Relaxed surfaces of VAl4 (P21/m)

Miller indices refer to the conventional cell with roughly a = 4.9 Å, b = 5.3 Å, c = 22.6 Å, beta = 90.1°. A slab's termination, or an adsorbate's site, needn't be the most stable one. Unless it was free, the lattice is the bulk crystal's, which may come from another functional.

A (001) slab (32 Al and 8 V atoms), relaxed in r2SCAN:
40
Lattice="4.9022 0 0 0 5.3487 0 0 0 34.9208" pbc="T T F"
Al 3.159 4.012 7.232
Al 0.783 0.017 7.332
Al 3.328 1.337 7.322
Al 0.783 2.658 7.332
Al 4.891 4.012 9.627
Al 2.442 0.02 9.66
V 0.059 1.337 9.72
Al 2.442 2.654 9.66
Al 3.9 0 11.886
Al 1.448 1.337 11.91
Al 3.9 2.674 11.886
V 1.445 4.012 11.891
Al 0.424 0 14.122
V 2.88 1.337 14.133
Al 0.424 2.674 14.122
Al 2.879 4.012 14.11
Al 1.86 0.001 16.346
Al 1.86 2.673 16.346
V 4.309 4.012 16.345
Al 4.312 1.337 16.352
V 0.841 1.337 18.576
Al 3.29 2.676 18.575
Al 0.838 4.012 18.569
Al 3.29 5.347 18.575
Al 4.726 0 20.799
Al 2.271 1.337 20.811
Al 4.726 2.675 20.799
V 2.27 4.012 20.787
Al 1.251 0 23.035
V 3.705 1.337 23.03
Al 1.251 2.675 23.035
Al 3.702 4.012 23.011
V 0.189 4.012 25.2
Al 0.259 1.337 25.293
Al 2.709 2.695 25.261
Al 2.709 5.328 25.261
Al 4.368 2.691 27.589
Al 1.822 4.012 27.599
Al 4.368 5.332 27.589
Al 1.991 1.337 27.689

A (12-1) slab (160 Al and 40 V atoms), relaxed in r2SCAN:
200
Lattice="11.1684 0 0 -4.4124 22.6582 0 0 0 25.7867" pbc="T T F"
Al 0.508 12.625 7.135
Al -2.313 12.805 7.22
Al 3.269 12.802 7.183
Al 6.08 12.757 7.223
Al 2.9 1.159 7.39
Al 8.664 1.248 7.372
Al 5.646 1.402 7.353
V 0.115 1.333 7.494
Al 10.027 3.613 7.615
Al 1.643 3.476 7.686
Al 7.175 3.609 7.693
Al -0.869 15.045 7.765
Al 4.789 15.015 7.828
Al 1.914 15.093 7.758
V 4.433 3.575 7.891
Al 3.074 5.847 8
Al 5.901 5.807 8.088
Al 0.296 5.891 8.121
V 7.521 14.973 8.067
Al 6.269 17.335 8.176
V 8.759 5.826 8.291
Al -2.127 17.232 8.31
Al 3.409 17.308 8.3
Al -0.998 8.105 8.469
Al 7.384 8.066 8.462
Al 4.484 8.151 8.48
V 0.675 17.237 8.541
Al -0.632 19.565 8.623
V 1.87 8.141 8.706
Al 0.426 10.397 8.701
Al 2.168 19.519 8.718
Al -3.457 19.611 8.718
Al 3.116 10.506 8.823
Al 5.995 10.488 8.774
Al 8.785 10.485 8.823
V 5.013 19.545 8.912
Al 3.703 21.81 9.078
Al 0.819 21.889 9.095
Al 6.486 21.873 9.08
V -1.838 21.903 9.27
V 6.952 1.501 9.6
Al -0.893 12.76 9.564
Al 4.528 12.911 9.637
Al 7.359 12.882 9.606
Al 1.785 12.966 9.586
Al 1.356 1.515 9.686
Al 4.128 1.539 9.667
Al 9.753 1.509 9.685
Al 2.878 3.838 10.048
Al 8.486 3.802 10.023
V 0.104 3.821 10.086
Al 5.697 3.834 10.086
Al 0.432 15.254 10.244
Al 5.996 15.259 10.176
Al -2.334 15.221 10.257
V 3.181 15.222 10.258
Al -1.154 6.107 10.493
Al 1.617 6.12 10.455
Al 7.21 6.099 10.461
V 4.411 6.155 10.48
Al 4.732 17.529 10.649
Al -0.86 17.542 10.674
V 7.514 17.506 10.7
Al 1.96 17.557 10.699
Al 0.284 8.388 10.835
Al 3.115 8.433 10.909
Al 5.926 8.39 10.866
V 8.724 8.4 10.881
Al -2.117 19.837 11.055
V 0.67 19.835 11.087
Al 3.466 19.818 11.084
Al 6.287 19.838 11.1
Al -1.109 10.718 11.308
Al 4.53 10.738 11.315
Al 7.343 10.699 11.261
Al 1.637 10.816 11.274
Al 2.207 22.115 11.44
Al -3.403 22.115 11.497
Al -0.568 22.136 11.507
V 4.995 22.109 11.525
Al 8.184 1.762 11.936
Al -0.18 1.776 12.002
V 2.592 1.768 11.985
Al 5.398 1.763 11.973
Al 3.051 13.132 11.993
Al 5.922 13.052 11.994
Al -2.499 13.149 12.065
Al 0.223 13.179 12.064
Al 1.346 4.082 12.386
Al 4.135 4.062 12.395
V 6.926 4.05 12.381
Al 9.714 4.068 12.37
V -1.161 15.472 12.617
Al 1.678 15.478 12.558
Al 4.493 15.471 12.561
Al 7.277 15.501 12.605
Al 5.665 6.341 12.795
V 0.087 6.406 12.782
Al 2.876 6.384 12.78
Al 8.454 6.363 12.799
V 3.185 17.748 13.004
Al -2.393 17.814 12.991
Al 0.396 17.77 13.006
Al 5.987 17.791 12.988
Al -1.221 8.684 13.226
Al 1.595 8.677 13.229
V 4.433 8.682 13.17
Al 7.164 8.654 13.181
V -3.654 20.104 13.405
Al -0.862 20.093 13.392
Al 1.926 20.073 13.401
Al 4.727 20.087 13.417
Al 3.049 10.976 13.723
Al 5.771 11.006 13.722
Al 0.222 11.022 13.794
Al 8.519 11.103 13.792
Al -2.126 22.391 13.814
V 0.68 22.387 13.801
Al 3.453 22.379 13.785
Al 6.257 22.393 13.851
Al 1.066 2.039 14.347
Al 3.84 2.019 14.28
Al 6.675 2.04 14.29
V 9.446 2.045 14.261
Al 1.635 13.339 14.513
Al -1.258 13.417 14.472
Al 4.382 13.437 14.478
Al 7.098 13.456 14.526
Al -0.194 4.337 14.703
V 2.603 4.32 14.699
Al 5.389 4.318 14.732
Al 8.154 4.317 14.687
Al 0.158 15.722 14.878
Al -2.654 15.765 14.921
V 5.717 15.755 14.906
Al 2.988 15.767 14.952
Al 1.313 6.598 15.087
Al 4.133 6.613 15.113
V 6.927 6.648 15.087
Al 9.709 6.626 15.138
V -1.139 18 15.307
Al 1.655 18.035 15.332
Al 4.427 18.047 15.294
Al 7.231 18.055 15.326
V 0.091 8.932 15.529
Al 2.84 8.9 15.542
Al 5.606 8.934 15.53
Al 8.445 8.896 15.611
Al -2.424 20.321 15.701
Al 0.395 20.316 15.738
V 3.168 20.334 15.7
Al 5.955 20.353 15.764
Al -0.856 22.616 16.12
Al 1.917 22.64 16.101
Al 4.688 22.646 16.102
Al -1.255 11.244 16.15
Al 1.487 11.188 16.201
Al 7.082 11.273 16.181
Al 4.166 11.395 16.223
V -3.68 22.653 16.187
V 5.11 2.252 16.517
Al -0.431 2.345 16.709
Al 2.453 2.266 16.692
Al 7.955 2.282 16.707
V 9.428 4.61 16.875
Al 0.157 13.648 16.964
Al 5.656 13.67 16.963
Al 8.446 13.666 17.013
Al 6.729 4.543 17.068
Al 1.105 4.635 17.069
Al 2.847 13.757 17.086
V 1.402 16.014 17.081
Al 3.905 4.59 17.164
V 2.598 6.918 17.245
Al -1.212 16.004 17.306
Al 4.27 16.049 17.318
Al 7.057 16.089 17.324
Al -0.137 6.847 17.487
Al 5.4 6.922 17.477
V 5.681 18.329 17.496
Al 8.172 6.819 17.611
V 6.92 9.181 17.719
Al -2.628 18.347 17.699
Al 2.976 18.264 17.665
Al 0.198 18.308 17.787
V -1.161 20.58 17.896
Al -1.517 9.14 17.959
Al 1.358 9.062 18.029
Al 4.141 9.109 18.022
Al -3.902 20.546 18.093
Al 1.629 20.679 18.101
Al 4.414 20.542 18.172
V 7.57 0.163 18.292
Al 2.039 0.094 18.434
Al 10.189 0.248 18.415
Al 4.785 0.337 18.397
Al 5.585 11.349 18.567
Al 0.003 11.352 18.603
Al 8.361 11.397 18.564
Al 2.765 11.53 18.652

A (103) slab (96 Al and 24 V atoms), relaxed in r2SCAN:
120
Lattice="5.3487 0 0 0 26.8374 0 0 0 28.3898" pbc="T T F"
Al 0.005 10.374 7.101
Al 2.67 10.374 7.101
Al 4.012 12.712 7.577
V 1.337 12.57 7.901
Al 0.054 14.956 8.076
Al 2.62 14.956 8.076
Al 4.012 17.372 8.369
V 1.337 17.373 8.659
Al 4.012 8.804 8.936
Al 0.048 19.721 8.872
Al 2.626 19.721 8.872
Al 1.337 8.881 9.13
Al 4.012 22.139 9.164
V 1.337 22.158 9.464
Al 0.011 11.225 9.727
Al 2.663 11.225 9.727
Al 0.051 24.485 9.657
Al 2.623 24.485 9.657
Al 4.012 26.825 9.921
V 1.337 0.109 10.248
Al 1.337 13.633 10.204
V 4.012 13.581 10.174
Al 0.005 2.345 10.336
Al 2.669 2.345 10.336
Al 2.681 16.005 10.534
Al 5.342 16.005 10.534
Al 4.012 4.699 10.63
Al 1.337 4.902 10.863
Al 1.337 18.426 10.992
V 4.012 18.385 10.956
Al 0.01 7.352 11.055
Al 2.664 7.352 11.055
Al 2.682 20.803 11.329
Al 5.341 20.803 11.329
Al 4.012 9.744 11.656
V 1.337 9.727 11.805
Al 1.337 23.232 11.8
V 4.012 23.194 11.756
Al 2.679 25.619 12.134
Al 5.344 25.619 12.134
Al 0 12.164 12.189
Al 2.674 12.164 12.189
V 4.012 1.194 12.493
Al 1.337 1.176 12.593
V 1.337 14.589 12.62
Al 4.012 14.599 12.561
Al 2.687 3.515 12.936
Al 5.336 3.515 12.936
Al 0.003 16.996 12.985
Al 2.672 16.996 12.985
Al 4.012 5.93 13.091
Al 1.337 5.958 13.395
V 1.337 19.416 13.414
Al 4.012 19.413 13.358
Al 0.027 8.371 13.754
Al 2.647 8.371 13.754
Al 2.677 21.819 13.781
Al 5.346 21.819 13.781
V 4.012 10.742 14.149
Al 1.337 10.795 14.221
Al 4.012 24.234 14.168
V 1.337 24.288 14.241
Al 0.002 13.21 14.609
Al 2.672 13.21 14.609
Al 2.701 26.658 14.636
Al 5.322 26.658 14.636
Al 4.012 2.234 14.995
Al 1.337 15.616 15.032
V 4.012 15.613 14.976
Al 1.337 2.262 15.298
Al 2.677 18.033 15.405
Al 5.346 18.033 15.405
Al 0.013 4.677 15.454
Al 2.662 4.677 15.454
Al 4.012 7.016 15.797
Al 1.337 20.43 15.829
V 4.012 20.441 15.77
V 1.337 6.998 15.897
Al 0 22.865 16.201
Al 2.675 22.865 16.201
Al 0.005 9.411 16.255
Al 2.67 9.411 16.255
V 1.337 11.835 16.634
Al 4.012 11.797 16.589
V 4.012 25.303 16.585
Al 1.337 25.285 16.734
Al 0.008 14.226 17.061
Al 2.667 14.226 17.061
Al 2.685 0.84 17.335
Al 5.338 0.84 17.335
V 1.337 16.644 17.434
Al 4.012 16.603 17.398
Al 4.012 3.29 17.527
Al 1.337 3.493 17.76
Al 0.007 19.025 17.856
Al 2.667 19.025 17.856
Al 2.679 5.847 18.054
Al 5.344 5.847 18.054
V 4.012 8.083 18.142
V 1.337 21.449 18.216
Al 4.012 21.396 18.186
Al 1.337 8.205 18.469
Al 2.726 10.544 18.733
Al 5.297 10.544 18.733
Al 2.686 23.804 18.663
Al 5.337 23.804 18.663
V 4.012 12.871 18.926
Al 1.337 12.89 19.226
Al 4.012 26.148 19.26
Al 2.723 15.308 19.518
Al 5.3 15.308 19.518
Al 1.337 26.225 19.454
V 4.012 17.657 19.731
Al 1.337 17.657 20.021
Al 2.728 20.073 20.313
Al 5.295 20.073 20.313
V 4.012 22.46 20.488
Al 1.337 22.318 20.813
Al 2.679 24.656 21.288
Al 5.344 24.656 21.288

A (123) slab (160 Al and 40 V atoms), relaxed in r2SCAN:
200
Lattice="11.1684 0 0 1.6329 23.5875 0 0 0 27.8712" pbc="T T F"
Al 9.286 14.562 7.544
Al 3.543 14.566 7.55
Al 6.281 14.808 7.559
V 11.919 14.649 7.718
Al 5.903 12.143 8.354
Al 11.602 12.143 8.398
Al 8.796 12.02 8.5
Al 2.27 16.629 8.626
Al 10.625 16.739 8.604
Al 7.321 9.643 8.73
Al 4.491 9.738 8.702
Al 1.756 9.754 8.682
V 3.201 12.104 8.666
Al 7.787 16.723 8.694
Al 10.167 9.721 8.885
V 5.066 16.609 8.88
Al 9.631 21.151 8.947
Al 4.203 21.26 8.989
Al 12.387 21.38 9.007
V 6.832 21.255 9.119
Al 2.932 7.271 9.622
Al 11.312 7.276 9.629
Al 5.687 7.415 9.577
Al 8.462 7.35 9.71
V 7.586 14.064 9.729
Al 2.013 14.118 9.822
Al 4.789 14.084 9.797
Al 10.407 14.074 9.819
Al 3.736 18.655 9.819
Al 6.522 18.691 9.855
Al 12.039 18.706 9.876
V 9.366 18.655 10.018
Al 8.37 23.215 10.04
Al 5.578 23.371 10.036
Al 2.717 23.366 10.111
V 11.169 23.211 10.278
Al 2.876 4.302 10.359
Al 5.61 4.515 10.395
Al 8.604 4.565 10.42
V 11.368 4.641 10.603
Al 1.656 11.589 10.736
Al 7.325 11.588 10.725
Al 4.555 11.56 10.779
V 10.042 11.606 10.859
Al 9.11 16.087 10.941
Al 3.51 16.074 10.989
Al 6.329 16.068 11.014
V 11.884 16.08 11.011
V 2.53 20.65 11.136
Al 8.192 1.705 11.189
Al 10.996 1.792 11.17
Al 5.332 20.616 11.21
Al 8.104 20.619 11.206
Al 10.876 20.648 11.194
Al 5.378 1.744 11.277
V 2.684 1.713 11.437
Al 1.46 9.015 11.37
Al 6.971 9.082 11.443
Al 9.823 9.075 11.42
Al 4.24 9.032 11.472
Al 4.255 6.379 11.943
Al 7.065 6.352 11.887
Al 9.918 6.412 11.931
Al 1.509 6.396 11.951
Al 8.812 13.533 12.043
V 3.219 13.435 12.052
Al 6.034 13.478 12.071
Al 11.606 13.48 12.087
Al 2.226 18.058 12.134
V 5.015 18.026 12.215
Al 7.796 18.037 12.183
Al 10.62 18.059 12.199
Al 4.053 22.641 12.325
V 6.84 22.616 12.401
Al 9.613 22.647 12.37
Al 12.428 22.652 12.397
Al 4.19 3.637 12.647
V 6.999 3.69 12.593
Al 9.741 3.658 12.593
Al 1.39 3.672 12.656
Al 2.962 10.898 13.012
V 5.707 10.912 13.027
Al 8.516 10.929 12.959
Al 11.338 10.889 13.023
Al 1.96 15.449 13.244
Al 10.332 15.482 13.241
Al 4.747 15.443 13.266
V 7.535 15.453 13.261
Al 3.763 20.021 13.395
V 9.341 20.002 13.44
Al 12.15 20.015 13.426
Al 1.106 1.041 13.528
Al 6.709 1.044 13.523
Al 6.562 19.993 13.456
Al 3.944 1.001 13.571
V 9.502 1.058 13.591
Al 8.406 8.2 13.607
Al 2.731 8.281 13.731
Al 5.53 8.281 13.664
Al 11.179 8.286 13.734
Al 5.664 5.575 14.14
Al 8.384 5.57 14.137
Al 2.865 5.575 14.208
Al 11.158 5.656 14.264
Al 1.686 12.812 14.348
Al 7.289 12.816 14.343
V 10.062 12.798 14.28
Al 4.452 12.855 14.3
Al 9.047 17.429 14.445
V 11.856 17.441 14.432
Al 3.467 17.451 14.415
Al 6.266 17.423 14.476
V 2.493 21.99 14.611
Al 5.282 22.001 14.605
Al 8.069 21.995 14.627
Al 10.865 21.962 14.631
V 2.689 2.944 14.844
Al 8.226 2.968 14.848
Al 11.048 2.927 14.912
Al 5.434 2.958 14.859
Al 4.205 10.219 15.224
Al 7.006 10.184 15.216
V 1.396 10.166 15.278
Al 9.822 10.198 15.278
V 3.188 14.828 15.471
Al 5.975 14.803 15.547
Al 8.769 14.792 15.474
Al 11.583 14.797 15.501
Al 2.232 19.406 15.689
V 5.014 19.418 15.656
Al 7.802 19.385 15.738
Al 10.576 19.385 15.673
Al 10.752 0.323 15.828
Al 2.361 0.378 15.8
V 5.177 0.421 15.82
Al 7.958 0.376 15.784
Al 9.646 7.444 15.94
Al 4.141 7.477 15.928
Al 6.887 7.46 15.92
Al 1.33 7.505 15.984
Al 1.424 4.775 16.428
Al 4.155 4.824 16.399
V 5.712 12.143 16.434
Al 6.936 4.841 16.501
Al 9.741 4.781 16.452
Al 3.018 12.113 16.594
Al 8.568 12.064 16.702
Al 11.372 12.151 16.682
Al 1.925 16.825 16.666
Al 4.696 16.827 16.661
V 7.498 16.793 16.736
Al 10.32 16.796 16.677
Al 3.7 21.375 16.858
Al 6.518 21.37 16.882
V 9.313 21.364 16.86
Al 12.087 21.356 16.93
V 9.522 2.25 17.012
Al 1.071 2.268 17.146
Al 3.841 2.296 17.093
Al 6.739 2.267 17.136
V 8.196 9.215 17.268
Al 2.786 9.341 17.477
Al 10.96 9.291 17.451
Al 5.52 9.554 17.512
V 10.027 14.232 17.594
Al 4.451 14.073 17.835
Al 7.312 14.077 17.76
Al 1.658 14.229 17.831
V 11.831 18.789 17.854
Al 9.158 18.738 17.995
Al 3.506 18.753 18.017
Al 8.015 23.326 18.049
Al 6.292 18.788 18.052
V 2.443 23.38 18.142
Al 5.239 23.36 18.074
Al 10.79 23.369 18.052
Al 11.102 6.506 18.161
Al 5.463 6.586 18.25
Al 8.252 6.581 18.242
Al 2.709 6.441 18.294
V 3.196 16.188 18.752
Al 8.81 16.064 18.864
Al 5.825 16.184 18.882
Al 11.566 16.293 18.924
Al 9.397 4.135 18.986
V 4.962 20.835 18.991
Al 1.074 4.213 19.142
V 5.195 1.752 19.205
Al 3.904 4.119 19.169
Al 6.639 4.102 19.189
Al 2.241 20.72 19.177
Al 7.758 20.815 19.245
Al 10.572 20.705 19.267
Al 10.768 1.836 19.371
Al 2.492 1.713 19.517
Al 7.962 1.713 19.473
V 9.278 22.795 20.153
Al 3.747 22.636 20.313
Al 6.485 22.878 20.321
Al 11.911 22.881 20.327

A (101) slab (96 Al and 24 V atoms), relaxed in r2SCAN:
120
Lattice="5.3487 0 0 0 23.0311 0 0 0 30.2413" pbc="T T F"
Al 0.012 6.818 7.295
Al 2.662 6.818 7.295
Al 4.012 4.498 7.717
V 1.337 4.678 7.999
Al 0.048 2.223 8.364
Al 2.627 2.223 8.364
Al 4.012 11.373 8.765
Al 4.012 22.883 8.761
Al 1.337 11.554 8.9
V 1.337 23.009 9.019
Al 0.012 8.989 9.165
Al 2.663 8.989 9.165
Al 0.049 20.535 9.369
Al 2.626 20.535 9.369
Al 1.337 6.603 9.72
V 4.012 6.575 9.668
Al 4.012 18.157 9.751
V 1.337 18.259 10.025
Al 2.68 4.176 10.23
Al 5.343 4.176 10.23
Al 0.051 15.786 10.351
Al 2.623 15.786 10.351
Al 4.012 13.45 10.685
Al 1.337 1.839 10.802
V 4.012 1.798 10.781
V 1.337 13.422 11.02
Al 0.018 11.018 11.293
Al 2.656 11.018 11.293
Al 2.681 22.454 11.262
Al 5.343 22.454 11.262
Al 4.012 8.477 11.573
Al 1.337 8.603 11.707
Al 1.337 20.113 11.811
V 4.012 20.064 11.789
Al 2.7 6.07 12.097
Al 5.323 6.07 12.097
Al 2.677 17.685 12.266
Al 5.346 17.685 12.266
Al 4.012 3.668 12.627
V 1.337 3.728 12.673
Al 1.337 15.333 12.8
V 4.012 15.268 12.805
Al 2.678 1.287 13.172
Al 5.346 1.287 13.172
Al 0.021 12.919 13.286
Al 2.653 12.919 13.286
Al 4.012 10.368 13.615
Al 4.012 21.93 13.655
V 1.337 21.954 13.703
Al 1.337 10.499 13.789
Al 2.682 7.993 14.086
Al 5.341 7.993 14.086
Al 0.001 19.546 14.183
Al 2.674 19.546 14.183
V 4.012 5.586 14.463
Al 1.337 5.608 14.565
V 1.337 17.17 14.713
Al 4.012 17.155 14.656
Al 0.001 3.178 15.039
Al 2.674 3.178 15.039
Al 2.675 14.768 15.202
Al 5.348 14.768 15.202
V 4.012 0.776 15.529
Al 1.337 0.791 15.586
Al 4.012 12.338 15.676
V 1.337 12.36 15.779
Al 2.675 21.431 16.058
Al 5.348 21.431 16.058
Al 0.008 9.953 16.155
Al 2.667 9.953 16.155
Al 4.012 7.447 16.453
V 4.012 19.023 16.539
Al 1.337 7.578 16.626
Al 1.337 19.047 16.586
Al 2.695 5.027 16.955
Al 5.328 5.027 16.955
Al 0.003 16.659 17.069
Al 2.671 16.659 17.069
Al 4.012 2.613 17.441
V 1.337 2.678 17.436
V 4.012 14.218 17.568
Al 1.337 14.278 17.614
Al 0.003 0.261 17.976
Al 2.671 0.261 17.976
Al 0.026 11.876 18.144
Al 2.648 11.876 18.144
Al 4.012 20.864 18.431
Al 4.012 9.343 18.534
V 1.337 20.913 18.452
Al 1.337 9.469 18.669
Al 2.693 6.928 18.948
Al 5.331 6.928 18.948
Al 0.006 18.523 18.98
Al 2.668 18.523 18.98
V 4.012 4.524 19.221
Al 4.012 16.107 19.439
V 1.337 16.148 19.46
Al 1.337 4.496 19.556
Al 2.726 2.16 19.891
Al 5.297 2.16 19.891
Al 0.006 13.77 20.011
Al 2.668 13.77 20.011
V 4.012 22.718 20.216
Al 4.012 11.343 20.521
Al 1.337 22.82 20.49
V 1.337 11.371 20.573
Al 2.723 20.442 20.872
Al 5.3 20.442 20.872
Al 2.686 8.957 21.076
Al 5.337 8.957 21.076
V 4.012 17.968 21.223
Al 4.012 6.392 21.341
Al 1.337 6.573 21.476
Al 1.337 18.094 21.48
Al 2.722 15.723 21.877
Al 5.301 15.723 21.877
V 4.012 13.268 22.242
Al 1.337 13.448 22.524
Al 2.687 11.128 22.946
Al 5.336 11.128 22.946

A (12-1) slab (160 Al and 40 V atoms), relaxed in r2SCAN with the first 94 atoms held:
200
Lattice="11.1684 0 0 -4.4124 22.6582 0 0 0 28.0471" pbc="T T F"
Al 3.204 10.48 11.429
Al 8.795 10.481 11.442
Al 5.945 10.587 11.454
V -1.861 21.885 11.466
Al 0.931 21.889 11.466
Al 3.723 21.895 11.465
Al 6.515 21.889 11.465
Al 1.291 1.511 11.913
Al 4.083 1.517 11.912
V 6.875 1.521 11.913
Al 9.668 1.517 11.913
Al -0.931 12.819 11.924
Al 1.81 12.927 11.949
Al 7.388 12.926 11.936
Al 4.553 12.954 11.965
V 0.032 3.794 12.36
Al 2.819 3.801 12.361
Al 5.615 3.807 12.36
Al 8.405 3.801 12.363
Al -2.36 15.239 12.45
Al 5.997 15.277 12.436
Al 0.43 15.28 12.467
V 3.171 15.291 12.473
Al 1.566 6.095 12.804
V 4.358 6.104 12.804
Al 7.151 6.095 12.805
Al 9.948 6.072 12.804
Al -0.855 17.561 12.909
Al 1.931 17.584 12.909
Al 4.728 17.561 12.908
V 7.521 17.552 12.909
Al 0.281 8.376 13.246
V 8.708 8.365 13.239
Al 3.071 8.417 13.263
Al 5.882 8.379 13.277
Al 3.475 19.855 13.35
Al 6.264 19.849 13.353
Al -2.109 19.855 13.352
V 0.679 19.861 13.352
Al 7.326 10.702 13.748
Al -1.099 10.729 13.764
Al 4.492 10.73 13.776
Al 1.642 10.837 13.788
Al -3.372 22.139 13.801
Al -0.581 22.145 13.799
Al 2.211 22.139 13.799
V 5.004 22.135 13.8
Al -0.22 1.767 14.246
V 2.571 1.77 14.247
Al 5.365 1.767 14.248
Al 8.156 1.76 14.248
Al 5.934 13.069 14.259
Al -2.493 13.176 14.283
Al 0.25 13.203 14.299
Al 3.084 13.175 14.271
V 6.897 4.044 14.695
Al 9.684 4.05 14.695
Al 1.311 4.057 14.694
Al 4.101 4.05 14.697
V -1.132 15.541 14.808
Al 1.693 15.526 14.77
Al 4.505 15.488 14.784
Al 7.295 15.53 14.802
Al 2.847 6.345 15.139
Al 5.645 6.321 15.138
Al 8.431 6.345 15.138
V 0.054 6.353 15.138
Al -2.372 17.833 15.243
Al 0.425 17.81 15.242
V 3.218 17.801 15.243
Al 6.01 17.81 15.243
Al 1.579 8.628 15.611
V 4.405 8.614 15.574
Al 7.146 8.625 15.58
Al -1.233 8.667 15.597
V -3.625 20.111 15.687
Al -0.829 20.105 15.684
Al 1.961 20.098 15.687
Al 4.756 20.105 15.686
Al 0.188 10.98 16.111
Al 3.023 10.952 16.082
Al 5.766 10.978 16.098
Al 8.507 11.086 16.123
Al -2.092 22.388 16.134
V 0.701 22.384 16.134
Al 3.493 22.388 16.135
Al 6.284 22.394 16.134
Al 1.061 2.016 16.582
Al 3.853 2.01 16.582
Al 6.645 2.016 16.581
V 9.436 2.02 16.581
Al 1.631 13.318 16.593
Al -1.219 13.424 16.605
Al 4.372 13.426 16.618
Al 1.873 12.335 7.315
Al -0.789 12.469 7.335
Al 3.471 14.726 7.723
Al -2.05 14.757 7.741
Al 6.31 14.843 7.773
V 0.72 14.708 7.993
Al -0.562 17.076 8.098
Al 2.222 16.962 8.203
Al 7.76 17.089 8.196
V 5.025 17.009 8.427
Al 3.722 19.348 8.546
Al 6.511 19.299 8.652
Al 0.893 19.357 8.665
V -1.815 19.328 8.831
Al 1.857 10.088 8.982
Al -0.994 10.403 9.031
Al -3.14 21.653 8.997
Al -0.338 21.584 9.1
Al 5.204 21.662 9.114
V 2.487 21.624 9.264
Al 5.584 1.284 9.445
Al 8.39 1.222 9.54
Al 3.398 12.511 9.496
Al 6.061 12.689 9.503
Al 2.764 1.299 9.561
Al -2.397 12.705 9.565
Al 0.527 12.654 9.649
V 0.051 1.265 9.711
Al 9.905 3.58 9.897
Al 1.535 3.519 9.99
Al 7.084 3.587 10.004
Al -0.861 15.034 10.075
Al 4.76 15.027 10.148
V 4.371 3.557 10.161
Al 1.996 14.996 10.16
V 7.499 15.018 10.177
Al 3.027 5.861 10.304
Al 5.851 5.798 10.416
Al 0.233 5.905 10.442
V 8.697 5.842 10.622
Al -2.107 17.32 10.563
V 0.679 17.281 10.612
Al 3.474 17.321 10.571
Al 6.296 17.347 10.607
Al -1.044 8.137 10.781
Al 4.49 8.148 10.835
Al 7.32 8.089 10.865
V 1.88 8.198 10.966
Al -3.372 19.623 11.002
Al -0.554 19.603 11.047
Al 2.216 19.605 11.004
V 5.005 19.609 11.031
Al 0.457 10.411 11.358
Al 7.118 13.494 16.689
Al -0.221 4.283 17.045
V 2.571 4.296 17.016
Al 5.36 4.3 17.043
Al 8.13 4.302 17
V 5.696 15.707 17.081
Al 0.256 15.816 17.182
Al 3.086 15.757 17.212
Al -2.548 15.769 17.266
Al 1.28 6.559 17.44
V 6.897 6.624 17.435
V -1.121 18.063 17.425
Al 4.101 6.584 17.477
Al 9.683 6.585 17.484
Al 7.343 18 17.605
Al 1.724 18.107 17.631
Al 4.549 18.045 17.743
V 0.077 8.888 17.87
Al 2.815 8.878 17.899
Al 5.58 8.909 17.888
V 3.205 20.348 17.886
Al 8.437 8.871 17.972
Al 0.492 20.319 18.043
Al -2.329 20.326 18.15
Al 6.041 20.386 18.057
V -3.644 22.64 18.336
Al 7.049 11.252 18.398
Al 3.598 0.025 18.507
Al -1.196 11.2 18.482
Al 1.514 11.216 18.544
Al 4.811 22.606 18.486
Al 4.177 11.394 18.551
Al 1.992 22.621 18.602
V 5.088 2.282 18.783
Al 2.372 2.243 18.933
Al 7.914 2.322 18.947
Al -2.599 13.503 19.016
Al 10.716 2.252 19.05
Al 5.718 13.817 19.065
V 9.391 4.577 19.216
Al 6.683 4.549 19.382
Al 1.065 4.607 19.395
Al 3.854 4.558 19.501
V 2.55 6.897 19.62
Al 5.353 6.943 19.844
Al -0.184 6.817 19.851
Al 8.138 6.829 19.949
V 6.855 9.197 20.054
Al -1.542 9.149 20.306
Al 1.265 9.062 20.274
Al 4.104 9.18 20.324
Al 8.364 11.437 20.712
Al 5.703 11.57 20.732
